Relaxed point defects in Cu2ZnGeTeS3 (Cm)

Each is one defect in a periodic cell, named by the atoms that it adds and removes. Nearby atoms may have rearranged, and its site needn't be the most stable one. Unless it was free, the lattice is the bulk crystal's, which may come from another functional.

Ru in place of one Cu atom (Cu11Ge6RuS18Te6Zn6, charge -2, atomic moments summing to 0.8 μB), loosely relaxed in r2SCAN:
48
Lattice="3.9546 7.6567 5.4926 7.7231 3.8284 -5.4891 -7.8472 3.8284 -5.4937" pbc="T T T"
Zn 2.059 7.499 -8.518
S 3.886 7.671 -7.02
Te -0.042 7.701 -6.948
Cu 0.061 5.547 -5.553
Cu -3.578 5.911 -5.632
Cu 3.823 9.488 -5.606
Cu 3.768 13.621 -5.603
Cu 3.892 6.019 -5.463
Cu -0.147 9.808 -5.459
S -5.355 5.476 -4.361
S 1.871 9.493 -4.37
S 5.729 13.24 -4.35
S -1.817 5.687 -4.27
S 1.945 5.825 -4.266
S 5.838 5.854 -4.316
S -2.083 9.613 -4.285
S 5.734 9.651 -4.306
S 1.884 13.476 -4.284
Ge 9.031 7.402 -3.345
Zn 2.069 11.462 -3.054
Ge -2.016 3.841 -2.884
Zn 2.04 3.822 -2.905
Ge 5.687 3.91 -2.949
Zn -2.072 7.659 -2.94
Ge 1.738 7.695 -2.945
Zn 5.831 7.724 -2.879
Ge 5.713 11.456 -2.936
Te -4.282 7.71 -1.595
S -0.093 7.708 -1.613
S 3.909 11.48 -1.563
S 3.907 3.837 -1.484
Te 0.032 11.417 -1.459
Te 3.741 7.673 -1.355
S 7.634 7.727 -1.434
Te 0.032 3.933 -1.265
Te 7.718 11.509 -1.33
Cu 0.013 6.165 0.044
Cu 0.01 9.318 0.033
Cu 3.881 9.821 0.049
Cu 3.805 5.521 0.064
Cu 7.753 9.381 0.111
Ru 0.31 2.037 0.412
S 1.884 5.786 1.27
S 5.799 9.533 1.273
S 1.938 9.628 1.269
Zn 2.146 7.661 2.664
Ge 5.697 7.658 2.656
S 3.977 7.91 4.21

Ru in place of one Cu atom (Cu11Ge6RuS18Te6Zn6, atomic moments summing to 0.8 μB), loosely relaxed in r2SCAN:
48
Lattice="3.9546 7.6567 5.4926 7.7231 3.8284 -5.4891 -7.8472 3.8284 -5.4937" pbc="T T T"
Zn 1.944 7.671 -8.498
S 3.795 7.7 -7.034
Te -0.107 7.621 -6.88
Cu -0.066 5.483 -5.455
Cu -3.998 5.927 -5.46
Cu 3.821 6.014 -5.465
Cu 3.858 9.387 -5.481
Cu -0.001 9.764 -5.541
Cu 3.819 13.768 -5.545
S -6.015 5.746 -4.399
S -1.96 9.56 -4.385
S -2.029 5.668 -4.281
S 1.907 9.51 -4.294
S 5.787 9.665 -4.259
S 5.792 13.356 -4.328
S 1.913 13.542 -4.282
S 1.868 5.779 -4.245
S 5.705 5.841 -4.175
Zn -1.867 7.655 -2.977
Zn 2.055 11.516 -2.989
Ge -2.124 3.826 -2.915
Zn 1.998 3.767 -2.94
Ge 5.669 3.896 -2.876
Ge 1.812 7.661 -2.921
Ge 5.721 11.532 -2.93
Zn 5.923 7.786 -2.844
S 0.003 7.584 -1.555
S 3.921 11.482 -1.558
S 3.86 3.788 -1.512
S 7.824 7.678 -1.501
Te -3.928 7.721 -1.374
Te -0.021 11.467 -1.423
Te 7.771 11.54 -1.394
Te -0.095 3.722 -1.297
Te 3.807 7.659 -1.332
Ru -0.218 1.5 -0.036
Cu 3.892 5.474 0.009
Cu 0.002 5.926 0.019
Cu -0.001 9.309 -0.044
Cu 7.849 9.395 -0.002
Cu 3.906 9.82 0.022
S 1.949 5.652 1.194
S 5.881 9.503 1.15
S 1.931 9.661 1.176
Ge 5.849 7.594 2.436
Zn 2.082 7.663 2.435
Ge 1.868 3.774 2.546
S 4.026 7.665 3.793

Ru in place of one Cu atom (Cu11Ge6RuS18Te6Zn6, charge +2, atomic moments summing to 0.8 μB), loosely relaxed in r2SCAN:
48
Lattice="3.9546 7.6567 5.4926 7.7231 3.8284 -5.4891 -7.8472 3.8284 -5.4937" pbc="T T T"
Zn 1.965 7.616 -8.354
S 3.85 7.679 -6.981
Te -0.123 7.647 -6.817
Cu -4.035 5.92 -5.456
Cu 3.898 5.952 -5.482
Cu 3.837 9.384 -5.469
Cu -0.059 9.819 -5.481
Cu 3.874 13.789 -5.488
Cu -0.073 5.491 -5.44
S 5.911 5.68 -4.4
S -2.042 5.646 -4.268
S 1.912 5.786 -4.292
S 1.883 9.513 -4.291
S -2.031 9.626 -4.332
S 5.775 9.686 -4.278
S 5.791 13.374 -4.27
S 1.889 13.471 -4.294
S -5.886 5.855 -4.126
Zn 2.077 3.797 -3.005
Zn -1.874 7.667 -2.99
Zn 5.957 7.689 -3.017
Zn 1.991 11.493 -2.964
Ge -2.131 3.778 -2.933
Ge 5.742 3.803 -2.922
Ge 1.832 7.654 -2.949
Ge 5.654 11.52 -2.904
S 3.919 3.791 -1.564
S 0.019 7.591 -1.58
S 7.779 7.675 -1.532
S 3.858 11.492 -1.54
Te 3.88 7.63 -1.435
Te -0.132 11.466 -1.399
Te 7.699 11.476 -1.378
Te -0.02 3.81 -1.342
Te -3.904 7.737 -1.331
Ru 0.18 1.594 -0.054
Cu 3.891 5.485 -0.054
Cu -0.043 9.287 -0.06
Cu -0.006 5.991 0.025
Cu 7.787 9.334 0.023
Cu 3.861 9.778 -0.038
S 1.908 9.639 1.143
S 1.961 5.675 1.15
S 5.808 9.514 1.155
Zn 1.918 7.659 2.391
Ge 5.731 7.661 2.477
Ge 1.885 3.949 2.657
S 3.819 7.645 3.84

Nb in place of one Cu atom (Cu11Ge6NbS18Te6Zn6, charge +4), loosely relaxed in r2SCAN:
48
Lattice="3.9546 7.6567 5.4926 7.7231 3.8284 -5.4891 -7.8472 3.8284 -5.4937" pbc="T T T"
Zn 1.947 7.543 -8.348
S 3.822 7.725 -6.977
Te -0.152 7.59 -6.793
Cu -3.973 5.914 -5.483
Cu 3.815 5.984 -5.54
Cu 3.838 9.422 -5.472
Cu -0.042 9.772 -5.492
Cu 3.832 13.795 -5.484
Cu -0.055 5.399 -5.446
S -2.03 5.649 -4.28
S 5.735 5.671 -4.253
S 1.901 5.794 -4.292
S 1.89 9.498 -4.308
S -2.002 9.618 -4.34
S 5.785 9.682 -4.31
S 5.793 13.36 -4.291
S 1.879 13.455 -4.295
S -5.836 5.848 -4.146
Zn 2.086 3.787 -3.078
Ge -2.191 3.816 -2.961
Zn -1.886 7.672 -2.977
Zn 2.022 11.454 -2.999
Ge 1.816 7.662 -2.942
Zn 5.915 7.816 -2.916
Ge 5.695 11.511 -2.934
Ge 5.668 3.698 -2.836
S 0.001 7.604 -1.586
S 3.885 11.48 -1.58
S 3.837 3.769 -1.535
S 7.784 7.634 -1.533
Te -0.043 3.85 -1.422
Te 3.846 7.637 -1.373
Te -0.05 11.452 -1.39
Te 7.733 11.484 -1.388
Te -3.913 7.761 -1.329
Nb 0.015 1.654 0.044
Cu 3.929 5.451 -0.047
Cu 0.032 6.029 0.035
Cu -0.004 9.274 -0.045
Cu 7.809 9.323 -0.019
Cu 3.878 9.826 -0.048
S 5.837 9.504 1.125
S 1.939 9.658 1.149
S 1.978 5.699 1.152
Zn 1.941 7.69 2.391
Ge 5.859 7.656 2.452
Ge 1.885 3.992 2.651
S 3.931 7.66 3.841

Nb in place of one Cu atom (Cu11Ge6NbS18Te6Zn6, charge +2, atomic moments summing to 1.6 μB), loosely relaxed in r2SCAN:
48
Lattice="3.9546 7.6567 5.4926 7.7231 3.8284 -5.4891 -7.8472 3.8284 -5.4937" pbc="T T T"
Zn 1.969 7.558 -8.39
S 3.832 7.678 -7.003
Te -0.123 7.645 -6.852
Cu -0.067 5.49 -5.477
Cu -3.954 5.904 -5.5
Cu 3.789 5.97 -5.513
Cu 3.844 9.368 -5.471
Cu -0.041 9.793 -5.49
Cu 3.833 13.696 -5.471
S -2.016 5.66 -4.299
S 1.872 5.787 -4.295
S 1.891 9.492 -4.319
S -2.005 9.628 -4.345
S 5.781 9.69 -4.301
S 5.794 13.346 -4.3
S 1.875 13.465 -4.298
S 5.659 5.686 -4.207
S -5.794 5.828 -4.164
Ge -2.15 3.815 -2.956
Zn 2.065 3.801 -3.013
Zn -1.872 7.668 -2.997
Zn 2.032 11.455 -2.997
Ge 5.664 3.744 -2.852
Ge 1.815 7.654 -2.95
Zn 5.919 7.804 -2.919
Ge 5.68 11.512 -2.915
S 0.006 7.634 -1.593
S 3.882 11.488 -1.562
S 3.859 3.792 -1.516
S 7.794 7.658 -1.543
Te -0.048 3.891 -1.399
Te 3.841 7.652 -1.389
Te -0.047 11.446 -1.408
Te 7.734 11.482 -1.394
Te -3.904 7.697 -1.348
Cu 3.906 5.507 -0.028
Cu 0.02 6.053 0.04
Cu -0.008 9.287 -0.032
Cu 7.797 9.341 -0.002
Cu 3.881 9.802 -0.019
Nb -0.003 1.62 0.051
S 5.832 9.517 1.148
S 1.966 5.695 1.155
S 1.934 9.658 1.157
Zn 1.978 7.682 2.414
Ge 5.834 7.655 2.458
Ge 1.89 3.954 2.635
S 3.944 7.57 3.824

Nb in place of one Cu atom (Cu11Ge6NbS18Te6Zn6), loosely relaxed in r2SCAN:
48
Lattice="3.9546 7.6567 5.4926 7.7231 3.8284 -5.4891 -7.8472 3.8284 -5.4937" pbc="T T T"
Zn 1.902 7.546 -8.311
S 3.826 7.724 -7.03
Te -0.238 7.556 -6.932
Cu 3.731 6.031 -5.57
Cu -0.019 9.682 -5.595
Cu -0.089 5.47 -5.457
Cu 3.862 9.394 -5.475
Cu -4.064 5.724 -5.409
Cu 3.858 13.681 -5.391
S 5.721 5.993 -4.45
S -1.964 9.539 -4.424
S -2.055 5.638 -4.309
S 1.884 5.752 -4.293
S 1.9 9.464 -4.33
S 5.8 9.726 -4.283
S 1.905 13.332 -4.252
S 5.84 13.336 -4.253
S -5.872 5.765 -4.066
Zn -1.843 7.641 -3.055
Zn 2.115 3.765 -2.979
Ge 1.856 7.628 -2.971
Zn 6.006 7.809 -2.959
Zn 2.019 11.416 -2.968
Ge -2.107 3.81 -2.935
Ge 5.417 3.829 -2.922
Ge 5.685 11.516 -2.869
S 0.038 7.623 -1.626
S 7.838 7.644 -1.527
S 3.883 11.429 -1.523
Te 0.011 3.956 -1.407
Te 3.892 7.604 -1.421
Te -3.845 7.739 -1.353
Te -0.09 11.363 -1.419
S 3.713 3.643 -1.317
Te 7.733 11.468 -1.328
Nb -0.007 1.753 0.05
Cu 3.894 5.477 -0.023
Cu 0.017 9.238 -0.002
Cu 7.857 9.29 0.035
Cu 3.922 9.73 0.018
Cu 0.036 6.108 0.076
S 1.981 5.747 1.212
S 5.883 9.496 1.158
S 1.959 9.604 1.188
Ge 5.752 7.573 2.449
Zn 1.995 7.694 2.51
Ge 1.938 3.949 2.642
S 3.899 7.66 4.013

Nb in place of one Cu atom (Cu11Ge6NbS18Te6Zn6, charge -2), loosely relaxed in r2SCAN:
48
Lattice="3.9546 7.6567 5.4926 7.7231 3.8284 -5.4891 -7.8472 3.8284 -5.4937" pbc="T T T"
Zn 2.016 7.237 -8.298
S 3.912 7.667 -6.965
Te -0.141 7.541 -6.949
Cu 0.014 9.734 -5.7
Cu -3.869 5.681 -5.559
Cu 3.868 9.519 -5.617
Cu 0.02 5.462 -5.462
Cu 3.796 13.545 -5.466
Cu 3.925 6.021 -5.436
S -1.914 9.53 -4.518
S 1.919 9.463 -4.418
S -1.936 5.632 -4.327
S 1.97 5.762 -4.274
S 5.905 6.044 -4.311
S 5.788 9.705 -4.33
S 5.793 13.181 -4.346
S 1.894 13.285 -4.24
S -5.473 5.265 -4.072
Zn -1.977 7.687 -3.118
Ge 1.807 7.667 -3.01
Zn 2.008 11.354 -3.013
Zn 2.131 3.753 -2.946
Ge 5.492 3.809 -2.939
Ge -2.058 3.861 -2.898
Zn 5.919 7.859 -2.874
Ge 5.698 11.448 -2.897
S -0.042 7.668 -1.718
Te -4.118 7.757 -1.653
S 3.887 11.442 -1.56
S 7.745 7.756 -1.491
Te -0.102 11.321 -1.545
Te 0.067 4.036 -1.354
Te 3.801 7.685 -1.397
S 3.758 3.702 -1.295
Te 7.703 11.514 -1.295
Cu 3.878 5.552 0
Cu 0.031 9.26 -0.031
Cu 0.075 6.277 0.067
Cu 7.842 9.35 0.088
Cu 3.92 9.816 0.062
Nb 0.345 1.944 0.359
S 1.998 6.084 1.244
S 5.867 9.536 1.196
S 1.955 9.688 1.248
Ge 1.526 3.952 2.18
Ge 5.523 7.52 2.464
Zn 2.091 7.858 2.695
S 3.718 7.878 4.433

Nb in place of one Cu atom (Cu11Ge6NbS18Te6Zn6, charge -4), loosely relaxed in r2SCAN:
48
Lattice="3.9546 7.6567 5.4926 7.7231 3.8284 -5.4891 -7.8472 3.8284 -5.4937" pbc="T T T"
Zn 2.196 7.45 -8.559
Te -0.082 7.799 -7.372
S 3.976 7.701 -7.11
Cu -3.62 5.778 -5.948
Cu 0.039 5.729 -5.752
Cu -0.014 9.74 -5.717
Cu 3.874 9.455 -5.634
Cu 3.893 6.179 -5.45
Cu 3.741 13.469 -5.495
S -1.87 5.719 -4.553
S -1.931 9.496 -4.555
S -5.305 5.35 -4.524
S 1.882 9.321 -4.467
S 5.765 13.209 -4.378
S 1.893 5.765 -4.337
S 5.732 9.764 -4.259
S 1.92 12.959 -4.235
S 5.748 6.296 -4.135
Ge 5.432 3.715 -3.425
Zn -2.056 7.615 -3.247
Ge 9.094 7.668 -3.088
Ge -1.814 3.874 -2.976
Ge 1.721 7.588 -3.007
Zn 2.049 11.106 -2.979
Zn 2.148 3.796 -2.923
Ge 5.695 11.535 -2.864
Zn 5.829 8.011 -2.678
S -0.153 7.556 -1.729
Te -4.146 7.69 -1.679
Te -0.101 11.227 -1.601
S 3.948 3.858 -1.528
S 3.884 11.47 -1.522
Te 3.655 7.711 -1.321
S 7.633 7.914 -1.286
Te 7.705 11.589 -1.243
Te 0.311 3.999 -1.061
Cu -0.007 9.167 -0.064
Cu 3.832 5.539 0.038
Cu 3.867 9.852 0.121
Cu 0.057 6.298 0.176
Cu 7.766 9.51 0.294
Nb 0.275 1.99 0.624
S 1.87 9.587 1.236
S 5.756 9.548 1.327
S 1.963 5.943 1.39
Ge 5.411 7.402 2.534
Zn 2.138 7.812 2.762
S 3.492 7.889 4.687

Nb in place of one Cu atom (Cu11Ge6NbS18Te6Zn6, charge -3, atomic moments summing to 0.8 μB), loosely relaxed in r2SCAN:
48
Lattice="3.9546 7.6567 5.4926 7.7231 3.8284 -5.4891 -7.8472 3.8284 -5.4937" pbc="T T T"
Zn 2.091 7.411 -8.462
Te -0.116 7.64 -7.181
S 3.937 7.708 -7.046
Cu -3.636 5.719 -5.749
Cu -0.005 9.719 -5.714
Cu 0.054 5.59 -5.61
Cu 3.877 9.5 -5.61
Cu 3.912 6.12 -5.453
Cu 3.77 13.492 -5.48
S -1.904 9.469 -4.52
S -5.38 5.313 -4.401
S -1.845 5.629 -4.378
S 1.901 9.344 -4.446
S 5.784 13.206 -4.351
S 1.955 5.747 -4.296
S 5.763 9.758 -4.274
S 5.799 6.264 -4.194
S 1.928 13.024 -4.235
Ge 5.471 3.702 -3.265
Ge 9.137 7.727 -3.188
Zn -2.008 7.636 -3.149
Ge 1.779 7.603 -2.992
Zn 2.038 11.158 -2.982
Zn 2.185 3.738 -2.928
Ge -1.98 3.838 -2.929
Ge 5.706 11.514 -2.863
Zn 5.879 7.984 -2.724
S -0.083 7.629 -1.7
Te -4.152 7.717 -1.682
Te -0.094 11.261 -1.573
S 3.892 11.44 -1.531
S 3.912 3.762 -1.417
S 7.697 7.846 -1.355
Te 0.119 4.024 -1.288
Te 3.731 7.692 -1.325
Te 7.734 11.558 -1.261
Cu 3.874 5.528 0.036
Cu 0.023 9.229 -0.022
Cu 0.07 6.294 0.137
Cu 3.918 9.83 0.111
Cu 7.813 9.443 0.209
Nb 0.263 2.05 0.516
S 1.983 5.994 1.324
S 5.828 9.521 1.279
S 1.947 9.635 1.266
Ge 5.434 7.428 2.521
Zn 2.151 7.805 2.755
S 3.543 7.901 4.645

Nb in place of one Cu atom (Cu11Ge6NbS18Te6Zn6, charge -1, atomic moments summing to 0.8 μB), loosely relaxed in r2SCAN:
48
Lattice="3.9546 7.6567 5.4926 7.7231 3.8284 -5.4891 -7.8472 3.8284 -5.4937" pbc="T T T"
Zn 2.079 7.699 -8.524
Te -0.185 7.748 -7.277
S 3.842 7.744 -7.066
Cu -3.914 5.966 -5.662
Cu -0.134 5.631 -5.627
Cu 0.115 9.698 -5.611
Cu 3.58 6.062 -5.54
Cu 3.92 9.404 -5.485
Cu 3.846 13.529 -5.317
Nb 7.266 5.234 -4.647
S -1.812 9.47 -4.495
S -2.021 5.691 -4.396
S 1.725 5.716 -4.278
S -5.827 5.908 -4.315
S 1.955 9.346 -4.311
S 5.842 9.835 -4.257
S 1.894 12.913 -4.271
S 5.884 13.361 -4.281
S 5.359 6.45 -4.205
Ge 5.532 3.535 -3.458
Zn -1.745 7.626 -3.111
Zn 1.988 3.662 -2.941
Ge -2.035 3.856 -2.905
Ge 1.853 7.535 -2.923
Ge 5.7 11.604 -2.853
Zn 1.933 11.153 -2.814
Zn 5.949 8.085 -2.75
S 3.956 3.793 -1.737
S 0.049 7.567 -1.555
S 7.894 7.672 -1.557
S 3.875 11.495 -1.515
Te -3.783 7.712 -1.435
Te -0.218 11.397 -1.431
Te 3.834 7.7 -1.267
Te 7.749 11.526 -1.304
Te -0.035 3.635 -1.21
Cu 4.048 5.418 -0.103
Cu 0.106 5.896 0.043
Cu 0.096 9.288 -0.02
Cu 7.845 9.321 0.01
Cu 3.951 9.875 0.1
S 2.102 5.746 1.195
S 5.906 9.453 1.163
S 1.995 9.63 1.262
Ge 5.475 7.46 2.462
Ge 1.969 3.938 2.576
Zn 2.092 7.697 2.603
S 3.603 7.701 4.464

Nb in place of one Cu atom (Cu11Ge6NbS18Te6Zn6, charge +1, atomic moments summing to 0.8 μB), loosely relaxed in r2SCAN:
48
Lattice="3.9546 7.6567 5.4926 7.7231 3.8284 -5.4891 -7.8472 3.8284 -5.4937" pbc="T T T"
Zn 1.947 7.548 -8.35
S 3.827 7.686 -7.005
Te -0.169 7.612 -6.855
Cu -0.076 5.474 -5.461
Cu -3.993 5.838 -5.473
Cu 3.766 5.976 -5.534
Cu 3.852 9.372 -5.47
Cu -0.031 9.755 -5.506
Cu 3.839 13.676 -5.42
S -1.997 9.592 -4.36
S -2.039 5.667 -4.307
S 5.691 5.726 -4.313
S 1.873 5.775 -4.293
S 1.898 9.482 -4.313
S 5.79 9.67 -4.283
S 5.807 13.325 -4.264
S 1.877 13.424 -4.258
S -5.819 5.764 -4.142
Zn 2.063 3.793 -3.001
Zn -1.87 7.647 -3.005
Zn 5.95 7.741 -2.952
Zn 2.028 11.446 -2.973
Ge -2.127 3.827 -2.94
Ge 5.591 3.78 -2.856
Ge 1.827 7.642 -2.95
Ge 5.684 11.488 -2.895
S 0.017 7.621 -1.6
S 3.809 3.738 -1.451
S 7.81 7.641 -1.541
S 3.886 11.455 -1.538
Te -0.03 3.941 -1.398
Te 3.862 7.622 -1.406
Te -0.065 11.401 -1.399
Te 7.724 11.461 -1.359
Te -3.89 7.707 -1.343
Nb 0.011 1.69 0.03
Cu 3.887 5.49 -0.011
Cu -0.004 9.25 0
Cu 7.823 9.307 0.019
Cu 3.889 9.76 0
Cu 0.03 6.082 0.075
S 1.971 5.718 1.201
S 5.851 9.504 1.157
S 1.937 9.632 1.181
Ge 5.81 7.622 2.464
Zn 1.994 7.691 2.477
Ge 1.919 3.918 2.632
S 3.947 7.577 3.903

Nb in place of one Cu atom (Cu11Ge6NbS18Te6Zn6, charge +3, atomic moments summing to 0.8 μB), loosely relaxed in r2SCAN:
48
Lattice="3.9546 7.6567 5.4926 7.7231 3.8284 -5.4891 -7.8472 3.8284 -5.4937" pbc="T T T"
Zn 1.949 7.538 -8.369
S 3.818 7.718 -6.995
Te -0.122 7.637 -6.82
Cu -0.063 5.469 -5.461
Cu -3.976 5.867 -5.488
Cu 3.806 5.991 -5.524
Cu 3.843 9.402 -5.464
Cu -0.044 9.79 -5.48
Cu 3.839 13.775 -5.495
S -2.022 5.662 -4.289
S 1.883 5.79 -4.298
S 1.887 9.492 -4.314
S -2.01 9.622 -4.347
S 5.785 9.683 -4.303
S 5.8 13.35 -4.302
S 1.886 13.457 -4.295
S 5.677 5.676 -4.19
S -5.832 5.844 -4.154
Ge -2.197 3.815 -2.976
Zn 2.124 3.817 -3.047
Zn -1.879 7.673 -2.989
Ge 1.825 7.652 -2.952
Zn 2.049 11.447 -2.996
Zn 5.916 7.822 -2.897
Ge 5.679 11.513 -2.92
Ge 5.683 3.705 -2.826
S 0.006 7.583 -1.594
S 3.892 11.486 -1.563
S 3.871 3.768 -1.503
S 7.785 7.658 -1.524
Te -0.051 3.861 -1.45
Te 3.84 7.639 -1.382
Te -0.04 11.423 -1.408
Te 7.732 11.498 -1.39
Te -3.917 7.739 -1.343
Cu -0.012 9.256 -0.056
Cu 3.909 5.492 -0.037
Cu 0.027 6.017 0.036
Cu 7.801 9.352 0
Cu 3.879 9.802 -0.034
Nb -0.009 1.605 0.066
S 1.975 5.691 1.15
S 5.83 9.53 1.143
S 1.934 9.657 1.144
Zn 1.937 7.685 2.386
Ge 5.868 7.655 2.431
Ge 1.871 3.986 2.657
S 3.946 7.629 3.814

W in place of one Cu atom (Cu11Ge6S18Te6WZn6, charge +3), loosely relaxed in r2SCAN:
48
Lattice="3.9546 7.6567 5.4926 7.7231 3.8284 -5.4891 -7.8472 3.8284 -5.4937" pbc="T T T"
Zn 1.923 7.522 -8.379
S 3.8 7.726 -7.019
Te -0.123 7.625 -6.812
Cu -4.042 5.826 -5.495
Cu 3.827 6.005 -5.54
Cu 3.845 9.407 -5.484
Cu -0.05 9.788 -5.482
Cu 3.834 13.761 -5.471
Cu -0.073 5.468 -5.446
S -2.063 5.671 -4.31
S 5.782 5.669 -4.289
S 1.901 5.79 -4.303
S 1.892 9.493 -4.32
S -2.017 9.634 -4.342
S 5.785 9.686 -4.302
S 5.803 13.324 -4.296
S 1.887 13.432 -4.278
S -5.979 5.788 -4.234
Zn 2.158 3.811 -3.052
Ge -2.189 3.836 -2.974
Zn -1.886 7.675 -3.004
Ge 1.837 7.654 -2.958
Zn 2.061 11.438 -2.99
Zn 5.935 7.812 -2.918
Ge 5.691 11.507 -2.904
Ge 5.685 3.701 -2.833
S 0.005 7.574 -1.612
S 3.897 11.478 -1.552
S 3.874 3.755 -1.484
S 7.784 7.657 -1.528
Te -0.021 3.879 -1.423
Te 3.86 7.627 -1.399
Te -3.917 7.762 -1.355
Te -0.023 11.388 -1.404
Te 7.737 11.485 -1.362
W -0.031 1.724 -0.018
Cu 3.896 5.493 -0.03
Cu -0.009 9.219 -0.046
Cu 7.808 9.333 0.018
Cu 3.885 9.787 -0.028
Cu 0.034 6.07 0.061
S 1.982 5.721 1.174
S 5.832 9.521 1.158
S 1.936 9.661 1.16
Zn 1.951 7.713 2.438
Ge 5.861 7.656 2.464
Ge 1.865 3.96 2.627
S 3.95 7.708 3.932

W in place of one Cu atom (Cu11Ge6S18Te6WZn6, charge +1), loosely relaxed in r2SCAN:
48
Lattice="3.9546 7.6567 5.4926 7.7231 3.8284 -5.4891 -7.8472 3.8284 -5.4937" pbc="T T T"
Zn 1.926 7.547 -8.371
S 3.827 7.702 -7.031
Te -0.166 7.578 -6.874
Cu 3.788 6.006 -5.551
Cu -4.043 5.793 -5.469
Cu 3.86 9.378 -5.478
Cu -0.037 9.726 -5.539
Cu -0.076 5.46 -5.433
Cu 3.825 13.665 -5.398
S 5.774 5.785 -4.408
S -1.989 9.579 -4.372
S -2.064 5.645 -4.306
S 1.902 5.768 -4.294
S 1.904 9.479 -4.328
S 5.798 9.697 -4.29
S 5.811 13.313 -4.265
S -5.925 5.746 -4.199
S 1.877 13.408 -4.238
Zn 2.081 3.782 -2.983
Zn -1.857 7.644 -3.026
Ge 1.849 7.643 -2.962
Zn 5.992 7.77 -2.98
Zn 2.023 11.43 -2.969
Ge -2.116 3.811 -2.943
Ge 5.573 3.806 -2.858
Ge 5.676 11.494 -2.877
S 0.033 7.622 -1.617
S 7.817 7.643 -1.534
S 3.876 11.44 -1.522
S 3.79 3.711 -1.417
Te -0.022 3.944 -1.367
Te 3.899 7.605 -1.433
Te -3.891 7.722 -1.361
Te -0.075 11.381 -1.411
Te 7.718 11.462 -1.338
W -0.013 1.767 0.007
Cu 3.894 5.485 -0.02
Cu 0 9.242 -0.001
Cu 7.83 9.294 0.042
Cu 3.896 9.73 0.008
Cu 0.043 6.107 0.081
S 1.985 5.733 1.212
S 5.852 9.495 1.175
S 1.945 9.612 1.193
Ge 5.772 7.609 2.483
Zn 1.986 7.692 2.51
Ge 1.903 3.92 2.618
S 3.927 7.682 4.049

W in place of one Cu atom (Cu11Ge6S18Te6WZn6, charge -1), loosely relaxed in r2SCAN:
48
Lattice="3.9546 7.6567 5.4926 7.7231 3.8284 -5.4891 -7.8472 3.8284 -5.4937" pbc="T T T"
Zn 2.036 7.353 -8.359
S 3.926 7.697 -7.015
Te -0.088 7.655 -6.924
Cu -3.72 5.716 -5.686
Cu 3.812 9.5 -5.606
Cu -0.131 9.798 -5.567
Cu 0.045 5.528 -5.496
Cu 3.959 6.073 -5.456
Cu 3.762 13.538 -5.511
S 5.97 5.992 -4.355
S 1.864 9.482 -4.41
S -2.062 9.646 -4.36
S -5.447 5.269 -4.347
S -1.899 5.664 -4.332
S 1.985 5.798 -4.283
S 5.731 9.694 -4.318
S 5.745 13.209 -4.33
S 1.875 13.386 -4.243
Ge 9.075 7.659 -3.256
Zn -2.062 7.672 -3.067
Zn 2.084 11.405 -3.06
Ge 1.748 7.685 -2.992
Ge -2 3.849 -2.912
Zn 2.14 3.824 -2.928
Ge 5.613 3.882 -2.939
Zn 5.829 7.825 -2.878
Ge 5.69 11.456 -2.898
S -0.107 7.648 -1.701
Te -4.236 7.701 -1.654
Te 0.002 11.282 -1.53
S 3.891 11.468 -1.539
S 3.869 3.759 -1.374
Te 3.731 7.669 -1.388
S 7.609 7.788 -1.428
Te 0.106 4.01 -1.275
Te 7.689 11.545 -1.285
Cu 3.798 5.539 0.04
Cu -0.011 9.204 0.004
Cu 3.872 9.797 0.048
Cu 0.013 6.258 0.088
Cu 7.791 9.413 0.119
W 0.365 1.955 0.294
S 1.921 9.644 1.245
S 5.814 9.571 1.231
S 1.911 5.959 1.281
Ge 5.677 7.669 2.569
Zn 2.068 7.787 2.686
S 3.88 7.862 4.332

W in place of one Cu atom (Cu11Ge6S18Te6WZn6, charge -3), loosely relaxed in r2SCAN:
48
Lattice="3.9546 7.6567 5.4926 7.7231 3.8284 -5.4891 -7.8472 3.8284 -5.4937" pbc="T T T"
Zn 2.105 7.429 -8.533
Te -0.064 7.675 -7.18
S 3.942 7.715 -7.108
Cu -3.635 5.705 -5.809
Cu -0.033 9.74 -5.673
Cu 0.045 5.606 -5.615
Cu 3.851 9.488 -5.631
Cu 3.947 6.167 -5.463
Cu 3.698 13.531 -5.497
S -5.431 5.336 -4.526
S -1.953 9.457 -4.519
S -1.879 5.61 -4.406
S 1.881 9.362 -4.437
S 5.726 13.191 -4.375
S 1.962 5.752 -4.3
S 5.718 9.76 -4.262
S 5.862 6.267 -4.185
S 1.865 13.092 -4.214
Ge 5.531 3.751 -3.23
Zn -2.077 7.599 -3.177
Ge 9.017 7.642 -3.165
Ge 1.739 7.602 -2.995
Zn 2.002 11.191 -2.979
Zn 2.192 3.735 -2.939
Ge -1.87 3.794 -2.917
Ge 5.688 11.522 -2.849
Zn 5.824 7.992 -2.697
S -0.14 7.573 -1.722
Te -4.224 7.708 -1.691
Te -0.165 11.228 -1.594
S 3.934 3.761 -1.453
S 3.863 11.431 -1.526
Te 3.684 7.647 -1.322
S 7.637 7.867 -1.319
Te 7.731 11.58 -1.244
Te 0.262 4.017 -1.135
Cu -0.036 9.176 -0.053
Cu 3.809 5.493 0.066
Cu 3.861 9.797 0.094
Cu 0.04 6.319 0.177
Cu 7.728 9.492 0.243
W 0.271 2.104 0.508
S 1.871 9.597 1.229
S 5.745 9.504 1.318
S 1.935 5.927 1.377
Ge 5.342 7.387 2.526
Zn 2.16 7.811 2.756
S 3.542 7.978 4.673
